Relaxed surfaces of Ti3Pt7Cu4 (Cmmm)

Miller indices refer to the conventional cell with roughly a = 3.9 Å, b = 25.9 Å, c = 3.9 Å. A slab's termination, or an adsorbate's site, needn't be the most stable one. Unless it was free, the lattice is the bulk crystal's, which may come from another functional.

A (171) slab (16 Cu, 28 Pt and 12 Ti atoms), relaxed in RPBE:
56
Lattice="5.5549 0 0 1.4392 16.5768 0 0 0 21.6703" pbc="T T F"
Pt 2.739 9.243 7.34
Pt 5.563 9.242 7.341
Pt 4.155 6.697 7.403
Pt 1.373 11.644 7.354
Pt 2.786 14.115 7.396
Pt 5.525 14.114 7.4
Cu 2.791 4.413 7.48
Cu 5.478 4.375 7.479
Ti 4.15 11.646 7.548
Pt 4.156 16.518 7.528
Ti 1.371 6.893 7.565
Ti 6.938 16.372 7.63
Cu 1.323 2.196 7.709
Cu 4.11 2.191 7.673
Ti 1.372 10.06 9.419
Ti 4.159 14.839 9.511
Pt 1.362 5.168 9.628
Ti 4.151 5.318 9.564
Cu 2.727 2.874 9.749
Cu 5.528 2.885 9.733
Pt 2.761 7.638 9.696
Pt 5.545 7.648 9.7
Pt 4.147 10.065 9.671
Pt 2.754 12.502 9.744
Pt 5.542 12.496 9.741
Cu 1.348 0.631 9.804
Cu 4.114 0.655 9.797
Pt 1.375 14.925 9.777
Cu 2.739 1.287 11.866
Cu 5.528 1.263 11.873
Pt 4.151 3.57 11.893
Pt 2.772 5.993 11.927
Pt 5.539 5.999 11.93
Cu 2.799 15.621 11.921
Cu 5.553 15.61 11.937
Pt 1.379 8.43 12
Pt 5.536 10.847 11.971
Pt 2.765 10.857 11.974
Pt 4.164 13.327 12.043
Ti 1.375 13.177 12.106
Ti 1.367 3.656 12.159
Ti 4.154 8.435 12.251
Ti 4.143 2.123 14.041
Cu 1.417 16.304 13.997
Cu 4.203 16.299 13.961
Pt 1.371 1.977 14.142
Ti 1.376 6.849 14.122
Ti 4.155 11.602 14.105
Cu 2.735 14.082 14.19
Cu 5.603 14.12 14.192
Pt 2.74 4.38 14.274
Pt 5.556 4.381 14.27
Pt 4.153 6.851 14.317
Pt 2.787 9.252 14.33
Pt 5.518 9.253 14.329
Pt 1.371 11.798 14.267

A (171) slab with H added as an adsorbate (32 Cu, 1 H, 56 Pt and 24 Ti atoms), relaxed in RPBE with the first 56 atoms held:
113
Lattice="11.1098 0 0 1.4392 16.5768 0 0 0 21.6703" pbc="T T F"
Pt 2.739 9.243 6.09
Pt 5.563 9.242 6.091
Pt 8.294 9.243 6.09
Pt 11.118 9.242 6.091
Pt 1.373 11.644 6.104
Pt 6.928 11.644 6.104
Pt 2.786 14.115 6.146
Pt 8.341 14.115 6.146
Cu 2.791 4.413 6.23
Cu 5.478 4.375 6.229
Cu 8.346 4.413 6.23
Cu 11.032 4.375 6.229
Pt 4.155 6.697 6.153
Pt 9.71 6.697 6.153
Pt 5.525 14.114 6.15
Pt 11.08 14.114 6.15
Ti 1.371 6.893 6.315
Ti 6.926 6.893 6.315
Ti 4.15 11.646 6.298
Ti 9.705 11.646 6.298
Pt 4.156 16.518 6.278
Pt 9.71 16.518 6.278
Cu 4.11 2.191 6.423
Cu 9.664 2.191 6.423
Ti 6.938 16.372 6.38
Ti 12.493 16.372 6.38
Cu 1.323 2.196 6.459
Cu 6.878 2.196 6.459
Ti 1.372 10.06 8.169
Ti 6.927 10.06 8.169
Ti 4.151 5.318 8.314
Ti 9.706 5.318 8.314
Ti 4.159 14.839 8.261
Ti 9.713 14.839 8.261
Pt 1.362 5.168 8.378
Pt 6.917 5.168 8.378
Pt 2.761 7.638 8.446
Pt 5.545 7.648 8.45
Pt 8.316 7.638 8.446
Pt 11.1 7.648 8.45
Pt 4.147 10.065 8.421
Pt 9.702 10.065 8.421
Cu 4.114 0.655 8.547
Cu 9.669 0.655 8.547
Cu 2.727 2.874 8.499
Cu 5.528 2.885 8.483
Cu 8.282 2.874 8.499
Cu 11.083 2.885 8.483
Pt 2.754 12.502 8.494
Pt 5.542 12.496 8.491
Pt 8.309 12.502 8.494
Pt 11.097 12.496 8.491
Pt 1.375 14.925 8.527
Pt 6.93 14.925 8.527
Cu 1.348 0.631 8.554
Cu 6.903 0.631 8.554
Cu 2.747 1.287 10.627
Cu 5.515 1.256 10.641
Cu 8.286 1.281 10.612
Cu 11.072 1.26 10.615
Pt 4.149 3.573 10.633
Pt 9.701 3.568 10.642
Pt 2.769 5.994 10.679
Pt 5.538 5.998 10.683
Pt 8.325 5.994 10.674
Pt 11.09 5.998 10.676
Pt 6.93 8.429 10.749
Pt 5.533 10.847 10.721
Pt 11.09 10.846 10.717
Pt 2.763 10.853 10.722
Pt 8.317 10.852 10.721
Cu 2.809 15.631 10.696
Cu 5.549 15.597 10.672
Cu 8.31 15.618 10.711
Cu 11.092 15.608 10.686
Pt 1.375 8.428 10.75
Pt 4.155 13.326 10.793
Pt 9.718 13.32 10.787
Ti 1.365 3.656 10.9
Ti 6.915 3.655 10.909
Ti 1.368 13.172 10.856
Ti 6.936 13.176 10.855
Ti 4.15 8.434 11.003
Ti 9.705 8.435 11.001
Cu 4.196 16.302 12.742
Cu 9.731 16.296 12.717
Cu 12.511 16.301 12.746
Ti 4.131 2.109 12.82
Ti 9.681 2.124 12.784
Cu 6.938 16.313 12.817
Pt 1.326 1.986 12.869
Pt 6.949 1.989 12.891
Ti 1.369 6.849 12.872
Ti 6.929 6.849 12.872
Ti 4.151 11.589 12.854
Ti 9.703 11.605 12.853
Cu 2.723 14.079 12.939
Cu 5.595 14.075 12.922
Cu 8.277 14.089 12.926
Cu 11.145 14.114 12.939
Pt 2.734 4.37 13.018
Pt 5.545 4.368 13.019
Pt 8.285 4.396 13.022
Pt 11.104 4.393 13.017
Pt 1.368 11.797 13.015
Pt 6.933 11.785 13.02
Pt 4.147 6.846 13.066
Pt 9.706 6.853 13.068
Pt 2.782 9.248 13.083
Pt 5.513 9.248 13.081
Pt 8.338 9.247 13.081
Pt 11.068 9.253 13.079
H 4.088 0.337 13.711

A (171) slab with H added as an adsorbate (32 Cu, 1 H, 56 Pt and 24 Ti atoms), relaxed in RPBE with the first 56 atoms held:
113
Lattice="11.1098 0 0 1.4392 16.5768 0 0 0 21.6703" pbc="T T F"
Pt 2.739 9.243 6.09
Pt 5.563 9.242 6.091
Pt 8.294 9.243 6.09
Pt 11.118 9.242 6.091
Pt 1.373 11.644 6.104
Pt 6.928 11.644 6.104
Pt 2.786 14.115 6.146
Pt 8.341 14.115 6.146
Cu 2.791 4.413 6.23
Cu 5.478 4.375 6.229
Cu 8.346 4.413 6.23
Cu 11.032 4.375 6.229
Pt 4.155 6.697 6.153
Pt 9.71 6.697 6.153
Pt 5.525 14.114 6.15
Pt 11.08 14.114 6.15
Ti 1.371 6.893 6.315
Ti 6.926 6.893 6.315
Ti 4.15 11.646 6.298
Ti 9.705 11.646 6.298
Pt 4.156 16.518 6.278
Pt 9.71 16.518 6.278
Cu 4.11 2.191 6.423
Cu 9.664 2.191 6.423
Ti 6.938 16.372 6.38
Ti 12.493 16.372 6.38
Cu 1.323 2.196 6.459
Cu 6.878 2.196 6.459
Ti 1.372 10.06 8.169
Ti 6.927 10.06 8.169
Ti 4.151 5.318 8.314
Ti 9.706 5.318 8.314
Ti 4.159 14.839 8.261
Ti 9.713 14.839 8.261
Pt 1.362 5.168 8.378
Pt 6.917 5.168 8.378
Pt 2.761 7.638 8.446
Pt 5.545 7.648 8.45
Pt 8.316 7.638 8.446
Pt 11.1 7.648 8.45
Pt 4.147 10.065 8.421
Pt 9.702 10.065 8.421
Cu 4.114 0.655 8.547
Cu 9.669 0.655 8.547
Cu 2.727 2.874 8.499
Cu 5.528 2.885 8.483
Cu 8.282 2.874 8.499
Cu 11.083 2.885 8.483
Pt 2.754 12.502 8.494
Pt 5.542 12.496 8.491
Pt 8.309 12.502 8.494
Pt 11.097 12.496 8.491
Pt 1.375 14.925 8.527
Pt 6.93 14.925 8.527
Cu 1.348 0.631 8.554
Cu 6.903 0.631 8.554
Cu 2.741 1.287 10.619
Cu 5.529 1.27 10.62
Cu 8.297 1.293 10.616
Cu 11.084 1.265 10.625
Pt 4.151 3.574 10.643
Pt 9.706 3.573 10.644
Pt 2.773 5.994 10.675
Pt 5.541 6.005 10.681
Pt 8.327 5.997 10.677
Pt 11.094 6.002 10.679
Pt 1.38 8.431 10.749
Pt 6.941 8.442 10.74
Pt 11.087 10.848 10.723
Pt 2.768 10.858 10.725
Pt 5.533 10.856 10.722
Cu 2.801 15.62 10.671
Cu 5.552 15.612 10.694
Cu 8.363 15.631 10.666
Cu 11.111 15.614 10.687
Pt 8.306 10.897 10.76
Ti 6.931 13.207 10.814
Pt 4.172 13.322 10.798
Pt 9.73 13.33 10.786
Ti 1.369 3.655 10.91
Ti 6.924 3.657 10.911
Ti 1.377 13.184 10.852
Ti 4.156 8.433 10.994
Ti 9.71 8.435 10.993
Cu 4.198 16.303 12.717
Cu 6.982 16.313 12.741
Cu 9.767 16.311 12.712
Ti 4.145 2.122 12.792
Ti 9.697 2.124 12.794
Cu 1.421 16.308 12.751
Pt 1.371 1.98 12.895
Pt 6.924 1.981 12.895
Ti 1.377 6.843 12.874
Ti 6.935 6.849 12.872
Ti 4.127 11.586 12.862
Ti 9.737 11.602 12.866
Cu 2.736 14.082 12.938
Cu 5.596 14.146 12.937
Cu 8.323 14.108 12.897
Cu 11.166 14.124 12.941
Pt 2.742 4.383 13.022
Pt 5.558 4.385 13.019
Pt 8.298 4.385 13.023
Pt 11.113 4.384 13.02
Pt 1.381 11.794 13.015
Pt 6.95 11.775 13.03
Pt 4.145 6.85 13.064
Pt 9.713 6.854 13.065
Pt 5.526 9.233 13.072
Pt 8.345 9.244 13.074
Pt 2.794 9.255 13.079
Pt 11.077 9.253 13.077
H 5.919 12.591 14.073

A (171) slab with H added as an adsorbate (32 Cu, 1 H, 56 Pt and 24 Ti atoms), relaxed in RPBE with the first 56 atoms held:
113
Lattice="11.1098 0 0 1.4392 16.5768 0 0 0 21.6703" pbc="T T F"
Pt 2.739 9.243 6.09
Pt 5.563 9.242 6.091
Pt 8.294 9.243 6.09
Pt 11.118 9.242 6.091
Pt 1.373 11.644 6.104
Pt 6.928 11.644 6.104
Pt 2.786 14.115 6.146
Pt 8.341 14.115 6.146
Cu 2.791 4.413 6.23
Cu 5.478 4.375 6.229
Cu 8.346 4.413 6.23
Cu 11.032 4.375 6.229
Pt 4.155 6.697 6.153
Pt 9.71 6.697 6.153
Pt 5.525 14.114 6.15
Pt 11.08 14.114 6.15
Ti 1.371 6.893 6.315
Ti 6.926 6.893 6.315
Ti 4.15 11.646 6.298
Ti 9.705 11.646 6.298
Pt 4.156 16.518 6.278
Pt 9.71 16.518 6.278
Cu 4.11 2.191 6.423
Cu 9.664 2.191 6.423
Ti 6.938 16.372 6.38
Ti 12.493 16.372 6.38
Cu 1.323 2.196 6.459
Cu 6.878 2.196 6.459
Ti 1.372 10.06 8.169
Ti 6.927 10.06 8.169
Ti 4.151 5.318 8.314
Ti 9.706 5.318 8.314
Ti 4.159 14.839 8.261
Ti 9.713 14.839 8.261
Pt 1.362 5.168 8.378
Pt 6.917 5.168 8.378
Pt 2.761 7.638 8.446
Pt 5.545 7.648 8.45
Pt 8.316 7.638 8.446
Pt 11.1 7.648 8.45
Pt 4.147 10.065 8.421
Pt 9.702 10.065 8.421
Cu 4.114 0.655 8.547
Cu 9.669 0.655 8.547
Cu 2.727 2.874 8.499
Cu 5.528 2.885 8.483
Cu 8.282 2.874 8.499
Cu 11.083 2.885 8.483
Pt 2.754 12.502 8.494
Pt 5.542 12.496 8.491
Pt 8.309 12.502 8.494
Pt 11.097 12.496 8.491
Pt 1.375 14.925 8.527
Pt 6.93 14.925 8.527
Cu 1.348 0.631 8.554
Cu 6.903 0.631 8.554
Cu 2.741 1.293 10.618
Cu 5.527 1.264 10.626
Cu 8.292 1.292 10.619
Cu 11.084 1.272 10.621
Pt 4.15 3.573 10.643
Pt 9.705 3.575 10.643
Pt 2.77 5.999 10.679
Pt 5.538 6.001 10.679
Pt 8.327 5.996 10.676
Pt 11.095 6.006 10.682
Pt 1.378 8.448 10.738
Pt 6.932 8.432 10.748
Pt 5.526 10.849 10.726
Pt 8.327 10.858 10.729
Pt 11.101 10.884 10.747
Cu 2.808 15.634 10.663
Cu 5.553 15.611 10.687
Cu 8.351 15.621 10.672
Cu 11.097 15.624 10.68
Pt 2.752 10.893 10.751
Ti 1.372 13.216 10.81
Pt 4.168 13.329 10.793
Pt 9.717 13.329 10.796
Ti 1.367 3.657 10.912
Ti 6.921 3.656 10.91
Ti 6.927 13.183 10.853
Ti 4.15 8.435 10.994
Ti 9.709 8.435 10.994
Cu 1.42 16.315 12.741
Cu 4.209 16.307 12.713
Cu 9.753 16.305 12.71
Ti 4.139 2.122 12.794
Ti 9.7 2.122 12.792
Cu 6.97 16.304 12.753
Pt 1.369 1.98 12.896
Pt 6.924 1.978 12.894
Ti 6.93 6.843 12.874
Ti 1.376 6.853 12.874
Ti 4.169 11.583 12.866
Ti 9.689 11.58 12.867
Cu 2.747 14.109 12.892
Cu 5.603 14.115 12.946
Cu 8.288 14.079 12.943
Cu 11.153 14.138 12.906
Pt 2.74 4.384 13.023
Pt 5.555 4.38 13.02
Pt 8.294 4.381 13.023
Pt 11.11 4.383 13.02
Pt 6.927 11.793 13.013
Pt 4.161 6.848 13.064
Pt 9.7 6.847 13.064
Pt 2.784 9.233 13.076
Pt 8.34 9.248 13.079
Pt 11.073 9.233 13.074
Pt 5.517 9.252 13.078
Pt 1.375 11.751 13.068
H 1.248 12.354 14.533

A (171) slab with CO added as an adsorbate (1 C, 32 Cu, 1 O, 56 Pt and 24 Ti atoms), relaxed in RPBE with the first 56 atoms held:
114
Lattice="11.1098 0 0 1.4392 16.5768 0 0 0 21.6703" pbc="T T F"
Pt 2.739 9.243 6.09
Pt 5.563 9.242 6.091
Pt 8.294 9.243 6.09
Pt 11.118 9.242 6.091
Pt 1.373 11.644 6.104
Pt 6.928 11.644 6.104
Pt 2.786 14.115 6.146
Pt 8.341 14.115 6.146
Cu 2.791 4.413 6.23
Cu 5.478 4.375 6.229
Cu 8.346 4.413 6.23
Cu 11.032 4.375 6.229
Pt 4.155 6.697 6.153
Pt 9.71 6.697 6.153
Pt 5.525 14.114 6.15
Pt 11.08 14.114 6.15
Ti 1.371 6.893 6.315
Ti 6.926 6.893 6.315
Ti 4.15 11.646 6.298
Ti 9.705 11.646 6.298
Pt 4.156 16.518 6.278
Pt 9.71 16.518 6.278
Cu 4.11 2.191 6.423
Cu 9.664 2.191 6.423
Ti 6.938 16.372 6.38
Ti 12.493 16.372 6.38
Cu 1.323 2.196 6.459
Cu 6.878 2.196 6.459
Ti 1.372 10.06 8.169
Ti 6.927 10.06 8.169
Ti 4.151 5.318 8.314
Ti 9.706 5.318 8.314
Ti 4.159 14.839 8.261
Ti 9.713 14.839 8.261
Pt 1.362 5.168 8.378
Pt 6.917 5.168 8.378
Pt 2.761 7.638 8.446
Pt 5.545 7.648 8.45
Pt 8.316 7.638 8.446
Pt 11.1 7.648 8.45
Pt 4.147 10.065 8.421
Pt 9.702 10.065 8.421
Cu 4.114 0.655 8.547
Cu 9.669 0.655 8.547
Cu 2.727 2.874 8.499
Cu 5.528 2.885 8.483
Cu 8.282 2.874 8.499
Cu 11.083 2.885 8.483
Pt 2.754 12.502 8.494
Pt 5.542 12.496 8.491
Pt 8.309 12.502 8.494
Pt 11.097 12.496 8.491
Pt 1.375 14.925 8.527
Pt 6.93 14.925 8.527
Cu 1.348 0.631 8.554
Cu 6.903 0.631 8.554
Cu 2.742 1.296 10.617
Cu 5.525 1.266 10.625
Cu 8.29 1.296 10.617
Cu 11.085 1.274 10.621
Pt 4.148 3.575 10.643
Pt 9.706 3.576 10.643
Pt 2.768 6.002 10.679
Pt 5.537 5.999 10.675
Pt 8.328 5.994 10.672
Pt 11.097 6.007 10.681
Pt 6.932 8.43 10.747
Pt 1.377 8.464 10.726
Pt 5.522 10.846 10.718
Pt 8.332 10.855 10.723
Cu 2.815 15.644 10.659
Cu 5.556 15.615 10.688
Cu 8.346 15.627 10.673
Cu 11.09 15.635 10.673
Pt 2.743 10.923 10.8
Pt 11.111 10.918 10.797
Ti 6.927 13.187 10.848
Ti 1.373 13.251 10.761
Pt 4.174 13.335 10.788
Pt 9.709 13.337 10.789
Ti 1.368 3.656 10.914
Ti 6.92 3.654 10.909
Ti 4.151 8.429 10.986
Ti 9.708 8.429 10.987
Cu 1.421 16.312 12.734
Cu 4.212 16.309 12.715
Cu 9.749 16.304 12.709
Ti 4.137 2.121 12.795
Ti 9.701 2.121 12.792
Cu 6.966 16.305 12.755
Pt 1.366 1.979 12.898
Pt 6.923 1.974 12.893
Ti 1.375 6.85 12.872
Ti 6.93 6.833 12.875
Ti 4.218 11.58 12.865
Ti 9.644 11.578 12.863
Cu 2.734 14.113 12.858
Cu 5.608 14.115 12.944
Cu 8.284 14.08 12.942
Cu 11.155 14.145 12.867
Pt 2.741 4.381 13.023
Pt 5.556 4.374 13.021
Pt 8.294 4.375 13.023
Pt 11.11 4.382 13.021
Pt 6.927 11.786 13.013
Pt 4.174 6.837 13.06
Pt 9.69 6.836 13.061
Pt 2.786 9.196 13.071
Pt 5.519 9.246 13.077
Pt 8.336 9.24 13.078
Pt 11.069 9.201 13.07
Pt 1.374 11.682 13.187
C 1.383 11.976 15.038
O 1.395 12.195 16.178

A (171) slab with CO added as an adsorbate (1 C, 32 Cu, 1 O, 56 Pt and 24 Ti atoms), relaxed in RPBE with the first 56 atoms held:
114
Lattice="11.1098 0 0 1.4392 16.5768 0 0 0 21.6703" pbc="T T F"
Pt 2.739 9.243 6.09
Pt 5.563 9.242 6.091
Pt 8.294 9.243 6.09
Pt 11.118 9.242 6.091
Pt 1.373 11.644 6.104
Pt 6.928 11.644 6.104
Pt 2.786 14.115 6.146
Pt 8.341 14.115 6.146
Cu 2.791 4.413 6.23
Cu 5.478 4.375 6.229
Cu 8.346 4.413 6.23
Cu 11.032 4.375 6.229
Pt 4.155 6.697 6.153
Pt 9.71 6.697 6.153
Pt 5.525 14.114 6.15
Pt 11.08 14.114 6.15
Ti 1.371 6.893 6.315
Ti 6.926 6.893 6.315
Ti 4.15 11.646 6.298
Ti 9.705 11.646 6.298
Pt 4.156 16.518 6.278
Pt 9.71 16.518 6.278
Cu 4.11 2.191 6.423
Cu 9.664 2.191 6.423
Ti 6.938 16.372 6.38
Ti 12.493 16.372 6.38
Cu 1.323 2.196 6.459
Cu 6.878 2.196 6.459
Ti 1.372 10.06 8.169
Ti 6.927 10.06 8.169
Ti 4.151 5.318 8.314
Ti 9.706 5.318 8.314
Ti 4.159 14.839 8.261
Ti 9.713 14.839 8.261
Pt 1.362 5.168 8.378
Pt 6.917 5.168 8.378
Pt 2.761 7.638 8.446
Pt 5.545 7.648 8.45
Pt 8.316 7.638 8.446
Pt 11.1 7.648 8.45
Pt 4.147 10.065 8.421
Pt 9.702 10.065 8.421
Cu 4.114 0.655 8.547
Cu 9.669 0.655 8.547
Cu 2.727 2.874 8.499
Cu 5.528 2.885 8.483
Cu 8.282 2.874 8.499
Cu 11.083 2.885 8.483
Pt 2.754 12.502 8.494
Pt 5.542 12.496 8.491
Pt 8.309 12.502 8.494
Pt 11.097 12.496 8.491
Pt 1.375 14.925 8.527
Pt 6.93 14.925 8.527
Cu 1.348 0.631 8.554
Cu 6.903 0.631 8.554
Cu 2.743 1.293 10.617
Cu 5.522 1.27 10.622
Cu 8.291 1.289 10.616
Cu 11.085 1.267 10.621
Pt 4.145 3.589 10.641
Pt 9.703 3.572 10.642
Pt 2.781 6.031 10.706
Pt 5.532 6.02 10.688
Pt 8.318 5.998 10.677
Pt 11.095 6.001 10.68
Pt 1.37 8.434 10.742
Pt 5.512 10.817 10.743
Pt 2.757 10.867 10.719
Pt 8.304 10.856 10.722
Pt 11.082 10.851 10.723
Cu 2.801 15.624 10.67
Cu 5.552 15.612 10.686
Cu 8.347 15.62 10.673
Cu 11.103 15.613 10.685
Pt 6.916 8.428 10.758
Ti 1.364 13.19 10.85
Pt 4.168 13.324 10.789
Pt 9.714 13.326 10.791
Ti 1.368 3.657 10.908
Ti 6.916 3.655 10.904
Ti 6.923 13.18 10.857
Ti 9.694 8.448 10.99
Ti 4.131 8.451 10.955
Cu 4.203 16.306 12.71
Cu 6.97 16.312 12.746
Cu 9.752 16.301 12.709
Cu 12.524 16.31 12.744
Ti 4.142 2.128 12.798
Ti 9.7 2.112 12.791
Pt 1.368 1.983 12.89
Pt 6.924 1.982 12.888
Ti 1.347 6.824 12.879
Ti 7.001 6.804 12.869
Ti 9.698 11.609 12.859
Ti 4.151 11.657 12.858
Cu 2.73 14.096 12.934
Cu 5.603 14.129 12.941
Cu 8.279 14.082 12.937
Cu 11.153 14.127 12.94
Pt 2.748 4.379 13.031
Pt 5.559 4.386 13.024
Pt 8.301 4.381 13.02
Pt 11.111 4.385 13.021
Pt 2.749 9.279 13.027
Pt 1.363 11.813 13.012
Pt 6.923 11.791 13.021
Pt 9.707 6.853 13.065
Pt 8.342 9.257 13.087
Pt 11.063 9.254 13.071
Pt 4.132 6.827 13.156
Pt 5.529 9.278 13.164
C 4.921 7.999 14.636
O 4.978 7.961 15.82
